Relaxed surfaces of Ta2N3 (Pnma)

Miller indices refer to the conventional cell with roughly a = 8.2 Å, b = 3.0 Å, c = 8.1 Å. A slab's termination, or an adsorbate's site, needn't be the most stable one. Unless it was free, the lattice is the bulk crystal's, which may come from another functional.

A (100) slab with O added as an adsorbate (48 N, 1 O and 32 Ta atoms), relaxed in RPBE with the first 40 atoms held:
81
Lattice="6.0212 0 0 0 8.2348 0 0 0 30.9226" pbc="T T F"
N 0.753 3.177 5.599
N 3.763 3.177 5.599
Ta 2.258 3.983 6.46
Ta 5.269 3.983 6.46
N 0.753 5.621 6.973
N 3.763 5.621 6.973
N 2.258 0.368 7.08
N 5.269 0.368 7.08
Ta 2.258 6.752 7.89
Ta 5.269 6.752 7.89
Ta 0.753 1.303 8.122
Ta 3.763 1.303 8.122
N 2.258 3.028 8.237
N 5.269 3.028 8.237
N 0.753 7.682 9.108
N 3.763 7.682 9.108
N 2.258 5.444 9.612
N 5.269 5.444 9.612
Ta 0.753 3.958 9.694
Ta 3.763 3.958 9.694
N 0.753 1.684 10.259
N 3.763 1.684 10.259
Ta 2.258 0.15 10.559
Ta 5.269 0.15 10.559
N 2.258 3.647 11.204
N 5.269 3.647 11.204
N 0.753 7.155 11.701
N 3.763 7.155 11.701
Ta 2.258 5.642 11.922
Ta 5.269 5.642 11.922
Ta 0.753 2.536 12.372
Ta 3.763 2.536 12.372
N 2.258 0.999 12.557
N 5.269 0.999 12.557
N 0.753 4.481 13.146
N 3.763 4.481 13.146
Ta 0.753 8.137 13.758
Ta 3.763 8.137 13.758
N 2.258 6.563 13.914
N 5.269 6.563 13.914
N 0.753 2.402 14.53
N 3.763 2.406 14.53
Ta 2.257 3.964 14.664
Ta 5.269 3.964 14.664
N 2.26 0.345 15.3
N 5.267 0.345 15.3
N 3.763 5.036 15.841
N 0.753 5.052 15.859
Ta 2.272 6.613 16.022
Ta 5.254 6.613 16.022
Ta 0.753 1.484 16.54
Ta 3.763 1.48 16.548
N 2.257 2.999 16.804
N 5.27 2.999 16.804
N 0.753 7.714 17.207
N 3.763 7.717 17.242
Ta 0.753 4.25 17.918
Ta 3.763 4.291 17.903
N 2.284 5.749 17.992
N 5.243 5.749 17.992
N 3.763 1.265 18.849
Ta 2.224 7.866 18.768
Ta 5.303 7.866 18.768
N 0.753 1.226 18.863
N 2.236 3.668 19.425
N 5.29 3.668 19.425
N 0.753 6.873 20.073
N 3.763 7.073 20.221
Ta 0.753 2.549 20.485
Ta 3.763 2.538 20.453
Ta 2.22 5.578 21.199
Ta 5.307 5.578 21.199
N 2.263 1.43 21.493
N 5.264 1.43 21.493
N 3.763 4.421 21.612
N 0.753 4.389 21.729
Ta 3.763 8.147 21.878
Ta 0.753 0.253 22.548
N 2.269 7 22.569
N 5.258 7 22.569
O 0.753 0.928 24.146

A (100) slab (48 N and 32 Ta atoms), relaxed in RPBE with the first 40 atoms held:
80
Lattice="6.0212 0 0 0 8.2348 0 0 0 30.9226" pbc="T T F"
N 0.753 3.177 5.599
N 3.763 3.177 5.599
Ta 2.258 3.983 6.46
Ta 5.269 3.983 6.46
N 0.753 5.621 6.973
N 3.763 5.621 6.973
N 2.258 0.368 7.08
N 5.269 0.368 7.08
Ta 2.258 6.752 7.89
Ta 5.269 6.752 7.89
Ta 0.753 1.303 8.122
Ta 3.763 1.303 8.122
N 2.258 3.028 8.237
N 5.269 3.028 8.237
N 0.753 7.682 9.108
N 3.763 7.682 9.108
N 2.258 5.444 9.612
N 5.269 5.444 9.612
Ta 0.753 3.958 9.694
Ta 3.763 3.958 9.694
N 0.753 1.684 10.259
N 3.763 1.684 10.259
Ta 2.258 0.15 10.559
Ta 5.269 0.15 10.559
N 2.258 3.647 11.204
N 5.269 3.647 11.204
N 0.753 7.155 11.701
N 3.763 7.155 11.701
Ta 2.258 5.642 11.922
Ta 5.269 5.642 11.922
Ta 0.753 2.536 12.372
Ta 3.763 2.536 12.372
N 2.258 0.999 12.557
N 5.269 0.999 12.557
N 0.753 4.481 13.146
N 3.763 4.481 13.146
Ta 0.753 8.137 13.758
Ta 3.763 8.137 13.758
N 2.258 6.563 13.914
N 5.269 6.563 13.914
N 0.753 2.414 14.541
N 3.763 2.414 14.541
Ta 2.258 3.973 14.675
Ta 5.269 3.973 14.675
N 2.258 0.345 15.287
N 5.268 0.345 15.287
N 0.753 5.047 15.859
N 3.763 5.047 15.859
Ta 2.258 6.615 16.011
Ta 5.269 6.615 16.011
Ta 0.753 1.499 16.558
Ta 3.763 1.498 16.558
N 2.258 3.03 16.837
N 5.269 3.03 16.837
N 0.753 7.726 17.2
N 3.763 7.726 17.2
Ta 0.753 4.292 17.937
Ta 3.763 4.293 17.937
N 2.258 5.762 17.993
N 5.269 5.762 17.993
Ta 2.258 7.896 18.666
Ta 5.269 7.896 18.666
N 0.753 1.234 18.928
N 3.763 1.233 18.928
N 2.258 3.758 19.538
N 5.269 3.758 19.538
N 0.753 6.988 20.188
N 3.763 6.988 20.188
Ta 0.753 2.469 20.481
Ta 3.763 2.469 20.481
Ta 2.258 5.392 21.256
Ta 5.269 5.392 21.256
N 2.258 1.378 21.541
N 5.268 1.378 21.541
N 0.753 4.313 21.83
N 3.763 4.313 21.83
Ta 0.753 8.093 21.802
Ta 3.763 8.093 21.801
N 2.258 6.926 22.569
N 5.268 6.926 22.569
